Relaxed structures: amorphous SiO2/HfO2 with an oxide layer of 50% Gd and 50% Po

Each slab has the added oxide between SiO2 below and HfO2 above. Learned potentials melted, quenched and relaxed it. DFT then relaxed only its middle, for up to 12 steps.

A slab (Gd4Hf24O110Po4Si24), relaxed in r2SCAN:
166
Lattice="10.5 0 0 0 10.5 0 0 0 30" pbc="T T F"
O 3.967 4.629 5.376
O 3.258 1.998 5.611
O 1.226 3.705 5.667
O 4.621 7.228 5.709
Si 2.859 3.557 5.971
O 6.643 5.344 6.039
Si 5.016 5.669 6.123
O 9.648 1.973 6.439
O 9.304 4.615 6.419
O 6.356 9.007 6.373
O 3.869 9.921 6.428
O 8.404 7.239 6.477
Si 10.417 3.417 6.649
Si 4.815 8.59 6.643
O 8.76 9.915 6.6
Si 8.084 5.656 6.803
Si 3.644 0.997 6.858
Si 7.81 8.662 7.005
Si 8.967 0.831 7.388
O 5.014 1.647 7.446
O 2.965 3.715 7.582
O 4.716 5.544 7.7
O 7.546 1.38 7.946
O 2.458 1.23 8
O 0.539 3.223 8.168
O 4.599 8.04 8.172
O 8.011 5.58 8.432
O 2.336 6.853 8.356
Si 2.073 2.758 8.534
Si 6.07 1.26 8.593
Si 3.93 6.607 8.598
O 7.625 8.585 8.638
O 9.85 0.458 8.682
O 5.637 10.237 8.962
O 10.43 6.488 9.156
O 0.984 8.976 9.248
Si 1.249 7.352 9.462
Si 9.125 5.6 9.632
Si 6.965 9.604 9.775
O 5.777 2.183 9.924
Si 10.299 9.886 9.878
O 2.175 2.931 10.096
O 4.238 6.346 10.122
O 9.451 4.139 10.187
O 7.867 0.297 10.379
O 8.425 6.37 10.889
O 9.492 8.774 10.853
O 0.483 0.295 11.038
Gd 9.813 2.213 10.976
O 1.718 7.268 10.982
O 6.79 8.519 11.007
O 5.454 4.381 11.271
Si 5.377 2.781 11.372
Si 8.245 7.859 11.41
Si 4.362 5.567 11.502
Si 2.487 3.269 11.662
O 3.862 2.359 11.917
O 2.962 4.8 11.87
Gd 1.764 9.012 12.216
O 1.052 3.039 12.374
O 6.399 2.361 12.576
O 4.864 6.57 12.62
O 8.859 1.717 13.033
O 8.224 7.826 13.046
O 8.351 4.222 13.174
Si 7.656 2.793 13.533
O 2.23 7.468 13.693
O 3.002 10.151 13.739
Po 8.776 10.178 13.733
Po 10.3 4.875 13.751
Gd 6.22 7.377 13.939
O 0.248 9.637 13.881
O 5.966 9.496 14.363
Po 4.602 0.401 14.825
O 1.894 5.007 14.766
Si 2.578 6.509 14.895
O 7.306 2.631 15.08
O 10.377 3.387 15.099
O 9.504 6.058 15.242
O 4.217 6.27 15.29
Hf 1.604 9.911 15.459
O 8.757 0.248 15.58
O 1.619 1.306 15.579
O 3.773 2.813 15.808
Hf 1.776 3.255 16.072
O 6.633 6.589 16.144
O 1.965 7.348 16.183
O 3.57 9.672 16.216
Gd 8.925 2.277 16.57
Si 5.136 6.087 16.662
Hf 8.531 6.391 16.886
O 0.39 9.945 17.006
O 5.31 0.711 17.061
O 8.804 8.329 17.22
O 5.295 4.628 17.291
Hf 4.773 2.687 17.445
O 2.196 4.808 17.388
O 8.401 4.4 17.472
O 0.409 2.953 17.69
O 4.468 7.123 17.742
Si 9.579 9.589 17.853
Hf 2.379 6.715 18.002
Hf 4.564 9.594 18.132
O 8.689 0.433 18.342
O 6.777 2.539 18.506
O 3.114 2.568 18.494
O 0.476 6.369 18.578
O 2.599 8.741 18.715
O 6.246 8.879 18.869
O 8.145 6.416 18.989
Hf 1.06 4.137 19.113
O 10.326 8.999 19.242
Hf 7.82 4.331 19.362
O 4.643 0.468 19.604
O 2.739 5.45 19.744
Po 7.164 1.041 19.836
Si 1.405 9.211 19.763
O 6.094 5.313 19.991
O 9.758 4.795 20.074
Hf 6.616 7.358 20.089
O 1.789 0.166 20.241
Hf 3.115 1.695 20.315
Hf 9.947 6.879 20.253
O 8.156 2.666 20.627
O 1.562 2.999 20.709
O 4.776 7.383 20.843
O 1.253 7.942 20.814
O 4.58 3.166 20.857
Hf 4.202 5.331 20.924
O 8.356 7.99 20.88
O 10.125 1.408 22.449
O 10.128 6.657 22.449
O 3.13 1.408 22.454
O 6.626 1.41 22.452
O 3.129 6.658 22.452
O 6.623 6.659 22.454
O 3.131 3.935 22.645
O 6.624 3.936 22.646
O 10.129 3.933 22.644
O 3.13 9.185 22.645
O 6.625 9.187 22.644
O 10.127 9.185 22.644
Hf 1.38 2.819 22.932
Hf 4.877 2.818 22.936
Hf 8.376 2.82 22.934
Hf 1.378 8.071 22.931
Hf 4.878 8.068 22.935
Hf 8.377 8.071 22.933
Hf 3.13 0.154 24.036
Hf 6.628 0.156 24.036
Hf 10.128 0.158 24.034
Hf 3.129 5.405 24.036
Hf 6.626 5.404 24.038
Hf 10.129 5.405 24.033
O 4.881 1.449 24.412
O 8.38 1.449 24.409
O 1.374 1.451 24.406
O 1.375 6.699 24.402
O 4.878 6.698 24.41
O 8.379 6.696 24.404
O 1.381 4.257 24.459
O 4.876 4.255 24.467
O 8.377 4.255 24.46
O 1.38 9.509 24.457
O 4.878 9.506 24.463
O 8.377 9.507 24.459

A slab (Gd4Hf24O110Po4Si24), relaxed in r2SCAN:
166
Lattice="10.5 0 0 0 10.5 0 0 0 30" pbc="T T F"
O 2.502 4.258 5.393
O 5.231 5.897 5.615
O 10.445 3.09 5.811
Si 3.899 4.96 6.043
O 7.493 2.953 6.237
O 7.966 6.501 6.272
Si 1.437 3.488 6.406
O 4.702 3.563 6.37
Si 9.06 3.06 6.752
Si 6.396 6.218 6.759
O 0.376 6.528 6.785
O 3.147 6.063 7.015
O 2.119 2.193 7.07
Si 6.14 3.351 7.119
Si 9.309 6.097 7.155
O 9.16 4.525 7.396
O 5.918 7.503 7.615
O 6.425 4.864 7.696
Si 1.668 5.991 7.705
O 9.197 1.808 7.785
O 1.319 4.409 7.766
O 5.834 2.175 8.189
O 3.481 0.656 8.435
O 5.696 10.062 8.354
Si 2.323 1.757 8.623
O 9.209 6.753 8.603
Si 6.169 8.598 8.774
Si 5.029 0.92 8.854
O 7.749 8.847 8.966
O 0.892 1.212 9.144
O 1.892 6.64 9.185
Si 9.854 1.72 9.268
Si 8.683 7.721 9.738
O 2.718 2.733 9.882
O 9.059 0.608 10.139
O 5.45 8.234 10.131
O 9.735 3.053 10.205
O 9.922 8.63 10.267
O 5.174 1.335 10.424
Si 2.078 7.121 10.724
O 8.057 6.813 10.879
O 1.849 8.672 10.991
O 5.419 4.126 11.087
Si 9.36 9.882 11.171
O 3.643 7.048 11.282
Si 2.439 2.144 11.4
O 2.55 0.548 11.471
Si 5.238 2.556 11.476
Si 5.042 7.892 11.604
Si 9.973 3.071 11.821
O 1.364 6.101 11.754
O 1.04 2.614 12.034
O 8.191 9.319 12.073
Si 1.665 9.84 12.085
O 0.123 10.317 12.133
O 3.743 2.659 12.246
O 9.879 4.578 12.392
O 5.796 6.663 12.378
O 8.974 2.077 12.65
O 6.35 2.241 12.555
Po 4.37 5.173 12.6
O 5.11 9.21 12.551
Si 0.503 5.568 13.048
Gd 8.184 7.213 12.964
Si 7.583 1.803 13.482
O 2.069 9.475 13.599
O 7.192 0.272 13.854
O 1.487 4.604 13.941
O 10.356 6.735 13.947
Si 5.938 9.767 13.894
O 5.267 4.421 14.281
O 7.914 5.49 14.251
O 3.679 6.635 14.392
O 6.527 8.318 14.451
O 4.77 10.427 14.816
O 7.642 2.582 14.87
Po 0.374 0.365 15.199
O 0.376 2.44 15.216
Gd 3.265 8.648 15.218
O 3.027 3.018 15.317
Si 1.512 3.606 15.255
Hf 7.239 4.379 15.565
Po 4.099 5.171 15.906
Si 6.647 7.735 16.033
O 6.045 6.173 16.198
O 8.235 7.779 16.31
O 2.088 0.241 16.361
Gd 4.186 1.479 16.406
O 9.362 10.412 16.379
O 1.421 4.583 16.547
Gd 10.196 6.532 16.514
O 1.657 8.143 16.647
O 5.442 3.593 16.7
O 5.502 8.648 16.728
O 8.614 4.727 16.957
O 3.855 0.067 18.164
O 6.998 0.184 18.238
Hf 8.854 9.528 18.19
O 3.583 5.101 18.288
O 10.069 7.813 18.337
Hf 2.036 9.437 18.259
O 3.574 2.615 18.431
O 0.161 5.292 18.5
O 3.683 8.131 18.522
O 0.254 10.321 18.504
O 0.179 2.681 18.552
O 7.188 2.966 18.654
O 7.258 8.199 18.671
Hf 5.502 9.279 18.749
Hf 5.328 3.85 18.765
Hf 9.045 3.941 18.786
Hf 1.808 4.022 18.776
O 5.904 5.547 19.495
O 8.857 0.219 19.944
Hf 0.201 1.241 20.016
Hf 3.655 1.322 20.045
Hf 7.192 1.366 19.971
O 8.732 5.479 20.021
Hf 0.033 6.735 20.008
Po 3.547 6.653 19.953
O 2.041 0.183 20.074
Hf 7.258 6.88 20.136
O 5.413 0.263 20.228
O 1.809 5.392 20.248
O 1.79 7.957 20.298
O 1.926 2.72 20.466
O 8.957 2.679 20.507
O 5.298 2.801 20.484
O 5.465 8.04 20.514
O 8.972 7.968 20.636
O 0.151 1.583 22.163
O 3.648 1.583 22.163
O 7.15 1.585 22.162
O 0.152 6.833 22.165
O 3.65 6.833 22.166
O 7.153 6.834 22.165
O 0.156 4.11 22.36
O 3.655 4.109 22.359
O 7.156 4.112 22.357
O 0.155 9.359 22.359
O 3.654 9.359 22.359
O 7.155 9.36 22.357
Hf 1.905 2.994 22.649
Hf 5.405 2.996 22.647
Hf 8.905 2.997 22.647
Hf 5.404 8.247 22.648
Hf 8.904 8.246 22.649
Hf 1.904 8.245 22.651
Hf 0.155 0.332 23.747
Hf 3.655 0.332 23.748
Hf 7.156 0.332 23.746
Hf 0.157 5.581 23.75
Hf 3.657 5.58 23.75
Hf 7.157 5.581 23.749
O 1.901 1.625 24.122
O 5.402 1.626 24.118
O 8.902 1.626 24.119
O 1.902 6.874 24.125
O 5.402 6.875 24.121
O 8.905 6.876 24.123
O 1.908 4.433 24.174
O 5.407 4.434 24.173
O 8.906 4.434 24.173
O 1.905 9.683 24.173
O 5.406 9.684 24.172
O 8.905 9.684 24.173

A slab (Gd4Hf24O110Po4Si24), relaxed in r2SCAN:
166
Lattice="10.5 0 0 0 10.5 0 0 0 29" pbc="T T F"
O 4.016 4.548 5.161
O 9.2 5.596 5.233
O 5.059 8.904 5.242
O 1.372 5.433 5.281
O 3.246 7.139 5.341
O 6.581 5.103 5.367
O 7.426 7.683 5.407
O 5.934 2.507 5.525
O 7.062 10.428 5.479
O 8.515 2.015 5.628
O 2.529 9.743 5.62
Si 2.9 5.617 5.749
O 0.161 3.307 5.801
Si 5.436 4.038 5.833
Si 7.759 6.128 5.816
O 0.315 0.647 5.931
Si 3.629 8.592 5.913
Si 6.535 8.962 5.908
Si 0.003 4.905 5.954
Si 7.073 1.446 6.059
Si 9.963 1.967 6.331
Si 1.467 10.311 6.704
O 5.168 4.098 7.448
O 2.956 5.472 7.374
O 7.894 6.068 7.427
O 0.84 8.974 7.423
O 3.792 8.636 7.549
O 6.391 8.9 7.547
O 10.377 5.223 7.553
O 7.075 1.338 7.677
O 2.117 0.875 7.778
O 5.305 6.587 7.907
O 9.82 1.981 7.951
Si 4.356 5.309 8.172
O 4.625 1.343 8.257
Si 5.158 8.145 8.29
Si 9.157 5.873 8.406
Si 6.082 1.654 8.909
O 9.656 7.405 8.909
Si 0.081 8.809 8.887
Si 3.207 1.104 8.972
O 9.841 10.239 9.275
O 6.386 3.182 9.376
Si 9.783 1.394 9.463
O 8.657 4.858 9.573
O 3.954 4.988 9.706
O 3.127 2.425 9.905
O 5.278 8.177 9.878
O 3.187 10.288 9.903
O 1.227 8.523 10.001
O 8.509 2.153 10.138
O 6.192 0.683 10.205
Si 7.73 3.591 10.209
O 0.43 1.937 10.48
Si 3.176 3.874 10.598
O 1.617 4.217 10.872
Si 2.27 9.399 10.916
Si 4.928 8.114 11.452
O 3.278 8.214 11.533
Si 0.623 3.097 11.647
O 7.211 4.079 11.61
Po 10.154 6.327 11.629
Si 6.477 0.282 11.744
O 8.058 10.356 11.899
O 3.876 3.937 12.069
O 9.912 4.12 12.076
O 10.05 8.438 12.096
O 5.638 9.407 12.092
O 1.722 10.272 12.083
O 5.229 6.823 12.368
O 6.066 1.321 12.878
O 8.657 6.386 12.949
O 1.151 2.531 13.053
O 1 6.113 13.055
Gd 6.77 5.213 13.252
Po 8.519 8.928 13.26
Gd 3.019 6.762 13.505
Si 3.793 3.439 13.625
O 3.648 1.847 13.801
Gd 1.848 0.489 14.076
O 5.277 3.818 14.294
O 2.889 4.456 14.545
Gd 10.398 4.544 14.469
O 2.513 8.596 14.473
O 9.498 10.12 14.63
Hf 5.455 1.139 14.772
O 8.174 4.516 14.911
O 6.694 9.941 14.986
O 4.222 6.651 15.396
O 4.047 10.439 15.54
O 7.157 1.774 15.718
O 10.015 2.734 15.687
O 0.324 6.243 15.95
Hf 4.46 4.799 16.145
Hf 3.666 8.575 16.134
Hf 8.173 10.497 16.138
O 1.754 1.304 16.271
O 4.306 2.568 16.356
Hf 7.937 3.428 16.5
O 6.313 4.658 16.963
Si 3.037 1.891 17.071
O 5.291 8.337 17.201
O 9.43 9.113 17.3
Hf 0.231 2.28 17.469
Hf 0.259 7.314 17.508
O 8.981 1.263 17.581
O 2.17 8.639 17.551
O 2.186 3.104 17.841
O 9.454 3.889 17.793
O 3.855 5.189 17.965
O 6.669 10.352 18.136
O 3.551 0.824 18.256
O 6.412 2.619 18.336
O 9.158 6.648 18.427
O 0.85 0.701 18.784
O 1.133 6.003 18.817
Hf 5.948 8.355 18.988
Hf 5.897 4.597 19.129
Po 5.553 1.122 19.236
O 6.106 6.48 19.154
Hf 2.283 9.814 19.202
Po 9.382 10.085 19.177
Hf 2.418 4.562 19.282
Hf 9.56 5.033 19.398
O 0.579 8.823 19.779
O 4.173 9.037 19.799
O 4.233 3.594 19.895
O 0.641 3.655 19.855
O 7.748 4.141 19.863
O 7.763 8.801 19.89
O 2.44 4.937 21.475
O 5.942 4.938 21.475
O 9.44 4.937 21.474
O 2.438 10.189 21.487
O 5.941 10.188 21.485
O 9.438 10.188 21.49
O 2.44 2.408 21.674
O 5.937 2.409 21.675
O 9.438 2.409 21.676
O 2.44 7.663 21.679
O 5.938 7.662 21.678
O 9.44 7.662 21.68
Hf 0.69 3.523 21.956
Hf 4.189 3.522 21.959
Hf 7.688 3.524 21.957
Hf 0.69 8.776 21.972
Hf 4.19 8.775 21.969
Hf 7.689 8.776 21.97
Hf 2.439 0.939 23.069
Hf 5.939 0.937 23.068
Hf 9.438 0.941 23.07
Hf 2.439 6.184 23.061
Hf 5.938 6.184 23.061
Hf 9.438 6.183 23.061
O 0.689 4.888 23.431
O 4.19 4.888 23.432
O 7.691 4.889 23.431
O 0.69 10.143 23.446
O 4.193 10.141 23.443
O 7.687 10.142 23.446
O 0.689 2.085 23.486
O 4.187 2.083 23.489
O 7.687 2.085 23.487
O 0.689 7.329 23.49
O 4.188 7.329 23.491
O 7.687 7.329 23.49

A slab (Gd4Hf24O110Po4Si24), relaxed in r2SCAN:
166
Lattice="10.5 0 0 0 10.5 0 0 0 30" pbc="T T F"
O 6.726 3.791 5.432
O 4.233 2.712 5.502
O 1.91 1.123 5.891
O 9.252 4.657 5.928
Si 5.255 3.833 6.117
O 4.84 5.424 6.096
O 0.233 6.815 6.245
O 0.331 9.541 6.267
Si 3.357 1.663 6.418
Si 7.985 3.82 6.46
O 4.16 0.255 6.646
O 8.543 8.26 6.72
O 8.288 2.269 6.778
Si 10.364 5.351 6.883
Si 10.164 8.204 6.88
Si 1.011 0.326 6.993
O 1.026 4.237 7.026
O 6.202 9.382 7.119
O 4.175 7.852 7.252
Si 4.406 6.244 7.461
Si 4.647 9.438 7.499
O 10.489 1.35 7.698
O 2.946 2.609 7.699
O 5.408 3.419 7.713
O 7.623 4.59 7.85
Si 7.622 9.087 7.773
O 3.037 5.492 7.852
Si 8.918 1.454 8.016
Si 2.288 4.052 8.027
O 8.337 10.475 8.11
O 1.908 10.267 8.217
O 9.9 5.67 8.415
O 10.433 8.205 8.494
Si 6.268 4.406 8.703
O 5.475 5.844 8.67
O 4.267 9.809 9.04
O 7.386 8.302 9.158
O 8.599 2.178 9.414
Si 10.288 6.881 9.421
O 1.971 4.07 9.613
Si 2.795 10.191 9.579
O 6.608 3.845 10.164
O 1.132 6.459 10.231
O 3.171 1.094 10.315
O 6.03 1.348 10.388
Si 7.311 2.36 10.501
O 9.209 7.263 10.574
Si 7.764 8.031 10.713
O 2.438 9.015 10.662
Si 1.982 5.212 10.824
Si 4.586 1.153 11.193
O 9.603 4.599 11.31
O 3.392 5.838 11.405
O 6.731 7.009 11.378
Po 10.342 2.81 11.494
O 7.799 9.42 11.592
Po 3.994 8.216 11.821
O 8.085 2.536 11.873
O 4.635 10.247 12.041
O 4.385 2.439 12.132
O 1.671 4.201 12.079
Gd 7.626 5.224 12.339
Hf 3.91 4.195 12.914
O 5.631 4.889 13.143
Si 7.92 9.541 13.242
O 10.466 2.279 13.366
O 2.969 7.982 13.511
O 9.282 8.706 13.541
O 9.079 6.05 13.751
O 8.041 0.491 13.905
O 6.638 8.724 13.909
Si 9.54 7.409 14.459
Po 3.97 1.118 14.633
O 3.412 3.443 14.635
Po 0.009 3.953 14.78
O 0.725 7.472 14.756
Si 2.088 8.503 14.836
O 1.772 10.07 14.794
O 5.79 1.844 15.077
O 4.548 9.7 15.203
O 8.683 3.268 15.383
Si 5.969 8.96 15.407
Hf 7.625 1.487 15.615
O 1.113 2.694 15.822
O 8.951 7.502 15.946
O 5.63 7.524 16.106
O 7.014 9.911 16.232
O 2.571 8.025 16.323
O 3.303 1.424 16.476
O 10.469 5.156 16.529
O 4.053 5.279 16.503
Gd 1.036 0.584 16.691
Hf 3.106 3.452 16.85
Hf 0.554 7.09 16.977
O 9.22 0.817 17.083
Si 5.172 6.264 17.081
O 0.149 9.031 17.215
O 7.392 2.453 17.556
Gd 8.543 8.97 17.654
Gd 8.503 4.605 17.777
O 6.535 5.681 17.753
O 1.692 3.117 18.243
O 4.453 3.188 18.254
O 9.585 6.747 18.345
Hf 3.354 8.607 18.312
Si 8.525 1.625 18.39
O 2.144 10.251 18.446
O 1.858 6.806 18.451
O 4.62 6.942 18.507
O 4.996 9.684 18.627
O 9.497 2.792 18.996
O 7.907 0.354 19.226
O 7.692 8.089 19.688
O 7.873 5.354 19.924
Hf 6.157 6.456 19.913
Hf 1.004 3.116 20.04
Hf 4.318 3.086 20.142
Hf 6.228 10.02 20.12
O 2.786 8.44 20.235
O 2.679 4.526 20.322
Hf 9.198 6.792 20.251
O 2.75 1.793 20.376
Hf 1.98 6.425 20.372
Hf 1.947 10.493 20.397
O 0.342 1.181 20.643
O 0.19 5.122 20.578
O 5.366 1.291 20.675
O 5.261 4.845 20.698
O 0.189 8.052 20.74
O 5.463 8.225 20.794
O 1.432 3.065 22.342
O 6.682 3.067 22.341
O 1.43 6.555 22.343
O 6.681 6.557 22.343
O 1.428 10.056 22.339
O 6.678 10.061 22.338
O 4.154 3.058 22.542
O 9.403 3.059 22.536
O 4.152 6.555 22.543
O 9.402 6.558 22.539
O 4.15 10.053 22.536
O 9.401 10.059 22.53
Hf 0.016 1.309 22.822
Hf 5.264 1.305 22.823
Hf 0.019 4.808 22.826
Hf 5.269 4.807 22.83
Hf 0.015 8.308 22.822
Hf 5.264 8.305 22.826
Hf 2.68 3.055 23.929
Hf 7.93 3.057 23.926
Hf 2.678 6.553 23.931
Hf 7.93 6.558 23.928
Hf 2.677 10.052 23.927
Hf 7.929 10.057 23.922
O 1.382 1.309 24.296
O 3.822 1.3 24.349
O 6.633 1.311 24.295
O 9.074 1.305 24.347
O 1.385 4.808 24.304
O 6.636 4.811 24.305
O 9.078 4.806 24.349
O 1.381 8.305 24.298
O 6.634 8.312 24.297
O 9.074 8.311 24.348
O 3.828 4.803 24.355
O 3.823 8.305 24.353

A slab (Gd4Hf24O110Po4Si24), relaxed in r2SCAN:
166
Lattice="10.5 0 0 0 10.5 0 0 0 30" pbc="T T F"
O 2.177 1.953 5.195
O 4.917 3.121 5.457
O 10.025 1.533 5.613
O 7.594 2.522 5.709
O 1.139 9.95 5.715
O 7.888 10.375 5.842
Si 1.027 1.058 5.973
Si 3.613 2.255 5.968
O 4.228 0.771 6.142
O 7.317 7.693 6.239
Si 8.544 1.323 6.258
Si 6.32 3.353 6.294
O 6.665 4.953 6.301
O 0.892 7.412 6.454
O 9.104 5.886 6.575
O 3.289 8.769 6.593
O 0.946 4.78 6.796
Si 1.653 8.799 6.762
Si 7.343 9.203 6.842
Si 7.544 6.204 6.882
Si 0.102 6.146 7.103
Si 4.272 9.977 7.112
O 5.803 9.532 7.234
O 3.107 3.1 7.268
O 1.308 1.248 7.579
O 6.145 2.661 7.772
Si 2.081 4.221 7.803
O 8.712 1.345 7.902
O 8.376 9.32 8.122
O 3.034 5.487 8.159
O 1.35 9.315 8.304
O 3.615 0.023 8.496
O 7.179 6.339 8.46
Si 2.012 0.276 8.69
O 10.498 6.438 8.683
Si 8.544 0.18 9.026
Si 6.309 2.118 9.358
O 1.583 4.086 9.357
O 7.059 0.645 9.548
Si 2.865 5.086 9.823
O 4.791 1.903 9.913
O 8.616 4.795 9.979
Si 7.65 6.136 9.974
O 1.582 0.859 10.11
O 9.62 0.127 10.184
Si 10.309 6.835 10.217
O 6.924 3.098 10.457
O 8.761 7.29 10.46
O 10.225 2.701 10.623
O 2.868 6.484 10.636
Si 0.18 1.166 10.849
O 3.601 4 10.806
O 0.768 7.961 10.857
O 6.473 6.092 11.035
Si 9.627 4.124 11.061
O 0.125 5.491 11.2
Si 4.218 2.507 11.289
Si 2.188 7.613 11.622
O 3.039 8.983 11.812
O 3.367 1.239 11.925
Gd 6.754 4.284 12.252
O 5.414 10.067 12.251
O 0.264 0.834 12.41
Si 3.806 10.273 12.53
O 5.004 3.03 12.613
O 9.02 4.027 12.56
Po 6.968 8.819 12.782
O 1.829 6.91 13.035
O 8.543 10.105 13.267
Si 10.085 0.011 13.644
Gd 10.237 6.062 13.56
O 7.798 6.312 13.582
O 0.458 9.163 13.918
Po 2.894 3.983 13.993
O 0.817 4.176 14.053
O 3.405 10.273 14.105
O 6.273 8.689 14.541
O 6.611 4.238 14.847
O 10.168 1.059 14.89
Si 7.586 5.574 15.015
Po 1.911 8.314 15.12
O 2.635 2.422 15.168
Hf 10.003 3.109 15.221
O 9.101 4.994 15.339
O 3.404 5.375 15.276
O 0.364 7.026 15.573
O 5.418 1.976 15.765
O 8.126 2.313 15.801
Hf 3.748 0.855 15.87
Si 6.65 2.979 16.021
O 7.223 6.502 16.248
O 8.914 8.872 16.383
O 4.664 9.715 16.536
O 2.002 9.774 16.538
Gd 6.66 8.701 16.77
O 0.211 3.231 16.936
Gd 9.145 0.44 16.988
Hf 9.35 6.991 17.137
Po 4.354 5.736 17.379
O 6.624 3.702 17.465
O 2.756 7.132 17.786
O 3.399 0.987 17.942
O 3.582 3.939 17.889
O 7.228 0.108 18.124
O 5.097 7.807 18.174
Hf 3.526 9.234 18.161
O 9.091 5.094 18.338
O 7.914 7.601 18.443
O 10.446 1.174 18.512
O 0.035 7.601 18.512
Hf 0.075 3.579 18.903
O 1.389 5.016 19.142
O 5.536 5.49 19.12
Hf 3.595 2.519 19.175
Hf 7.392 4.468 19.174
O 1.99 9.194 19.525
Hf 1.65 6.918 19.66
O 4.748 9.672 19.742
O 8.743 2.986 19.762
Hf 6.446 0.163 19.913
O 5.429 2.137 19.897
O 1.714 2.332 19.892
Hf 0.733 0.22 19.973
Hf 5.554 7.419 20.118
Hf 8.901 7.836 20.174
O 9.702 9.613 20.247
O 7.318 6.216 20.519
O 3.596 6.639 20.504
O 7.036 8.855 20.573
O 10.433 6.496 20.66
O 3.603 3.853 21.238
O 0.08 3.822 21.389
O 7.032 3.842 21.361
O 7.128 1.247 21.615
O 0.119 1.309 21.653
O 3.537 1.443 21.699
Hf 5.288 2.82 21.904
Hf 1.855 2.87 21.945
Hf 8.824 2.865 21.868
O 1.812 7.255 22.256
O 5.314 7.255 22.25
O 8.826 7.251 22.255
Hf 0.084 5.718 22.454
Hf 3.584 5.721 22.453
Hf 7.089 5.719 22.452
O 5.334 4.735 22.95
O 1.817 9.826 22.932
O 5.322 9.827 22.921
O 8.817 9.822 22.935
O 1.833 4.732 22.951
O 8.833 4.728 22.96
Hf 0.063 0.424 23.48
Hf 3.564 0.427 23.47
Hf 7.065 0.426 23.481
O 1.823 1.762 23.635
O 5.321 1.762 23.637
O 8.824 1.758 23.653
Hf 1.82 8.158 24.061
Hf 5.321 8.163 24.056
Hf 8.823 8.154 24.063
O 0.074 6.903 24.2
O 3.573 6.907 24.193
O 7.074 6.909 24.191
O 0.069 9.344 24.781
O 3.576 9.349 24.773
O 7.063 9.347 24.781
